Relaxed surfaces of Na8Ca (I4/mmm)

Miller indices refer to the conventional cell with roughly a = 12.7 Å, c = 4.2 Å. A slab's termination, or an adsorbate's site, needn't be the most stable one. Unless it was free, the lattice is the bulk crystal's, which may come from another functional.

A (110) slab (2 Ca and 16 Na atoms), relaxed in r2SCAN:
18
Lattice="4.2149 0 0 2.1074 9.0397 0 0 0 30.2473" pbc="T T F"
Na 0 0 7.295
Na 2.107 2.965 7.779
Na 4.215 6.074 7.779
Ca 2.107 0 10.449
Na 4.215 3.092 10.68
Na 2.107 5.948 10.68
Na 0 0 13.611
Na 2.107 2.977 13.595
Na 4.215 6.063 13.595
Na 2.107 0 16.637
Na 4.215 2.977 16.652
Na 2.107 6.063 16.652
Na 2.107 3.092 19.567
Na 4.215 5.948 19.567
Ca 0 0 19.799
Na 4.215 2.965 22.469
Na 2.107 6.074 22.469
Na 2.107 0 22.952

A (100) slab (2 Ca and 16 Na atoms), relaxed in r2SCAN:
18
Lattice="4.2149 0 0 0 12.784 0 0 0 25.7873" pbc="T T F"
Na 0 4.317 7.329
Na 0 8.467 7.329
Na 0 0 7.736
Na 2.107 2.38 9.675
Ca 2.107 6.392 9.717
Na 2.107 10.404 9.675
Na 0 0 11.705
Na 0 4.289 11.985
Na 0 8.495 11.985
Na 2.107 2.103 13.803
Na 2.107 10.681 13.803
Na 2.107 6.392 14.082
Ca 0 0 16.07
Na 0 4.012 16.112
Na 0 8.772 16.112
Na 2.107 6.392 18.051
Na 2.107 2.075 18.458
Na 2.107 10.709 18.458

A (301) slab (4 Ca and 32 Na atoms), relaxed in r2SCAN:
36
Lattice="11.0312 0 0 3.6235 10.4191 0 0 0 24.0901" pbc="T T F"
Na 12.064 3.373 7.42
Na 7.148 10.287 7.42
Na 8.496 3.553 7.594
Na 6.147 6.858 7.594
Na 7.187 0.125 7.685
Na 2.479 6.747 7.685
Na 9.823 6.984 7.658
Na 14.552 10.346 7.734
Ca 4.744 3.373 7.755
Ca 2.375 1.689 10.534
Na 9.655 1.783 10.498
Na 11.075 5.108 10.491
Na 4.856 8.534 10.498
Na 12.229 8.694 10.532
Na 8.463 8.783 10.491
Na 7.321 5.205 10.609
Na 6.132 1.758 10.695
Na 3.675 5.214 10.695
Na 13.396 6.923 13.395
Na 10.939 10.378 13.395
Na 9.75 6.932 13.481
Ca 0.04 0.029 13.556
Na 4.842 3.442 13.558
Na 8.607 3.354 13.599
Na 12.215 3.603 13.592
Na 5.995 7.028 13.599
Na 7.415 10.353 13.592
Ca 12.326 8.764 16.335
Na 6.26 1.592 16.405
Na 2.518 1.79 16.357
Na 7.247 5.152 16.432
Na 3.56 5.39 16.405
Na 10.923 5.279 16.496
Na 8.574 8.583 16.496
Na 9.922 1.85 16.67
Na 5.006 8.764 16.67

A (210) slab (4 Ca and 32 Na atoms), relaxed in r2SCAN with the first 18 atoms held:
36
Lattice="4.2149 0 0 0 28.586 0 0 0 29.2506" pbc="T T F"
Na 2.107 6.691 12.191
Na 2.107 16.24 12.254
Na 2.107 25.651 12.258
Na 0 3.77 13.165
Na 0 13.319 13.227
Na 0 22.945 13.16
Na 2.107 10.456 14.062
Ca 2.107 20.01 14.138
Na 2.107 0.978 14.215
Na 0 26.701 15.05
Na 0 7.664 15.112
Na 0 17.075 15.117
Na 2.107 14.369 16.019
Na 2.107 23.78 16.023
Na 2.107 4.744 16.086
Na 0 1.88 16.921
Ca 0 11.434 16.997
Na 0 20.989 17.074
Na 0 2.216 7.768
Na 2.107 27.781 8.167
Na 0 5.947 9.309
Na 0 24.998 9.465
Na 2.107 3.141 10.422
Na 2.107 21.967 10.477
Na 0 19.033 11.149
Ca 0 0.068 11.173
Na 0 9.519 11.186
Na 2.107 18.079 17.791
Na 2.107 8.428 17.915
Na 2.107 27.692 18.029
Na 0 5.649 18.796
Na 0 15.061 18.807
Ca 2.107 2.714 19.843
Na 2.107 12.267 20.014
Na 0 9.264 20.645
Na 2.107 6.178 21.595
